Relaxed crystal structures

TiAs (P63/mmc), relaxed in r2SCAN:
{"group": "P6_3/mmc", "cell": {"a": 3.659, "c": 17.926}, "sites": [["Ti", "2a", 0, 0, 0], ["Ti", "4f", "1/3", "2/3", 0.1633], ["As", "2b", 0, 0, 0.25], ["As", "4f", "1/3", "2/3", 0.9174]]}

TiAs (P63/mmc), relaxed in LAK:
{"group": "P6_3/mmc", "cell": {"a": 3.678, "c": 12.114}, "sites": [["Ti", "4f", "1/3", "2/3", 0.1174], ["As", "2a", 0, 0, 0], ["As", "2d", "1/3", "2/3", 0.75]]}
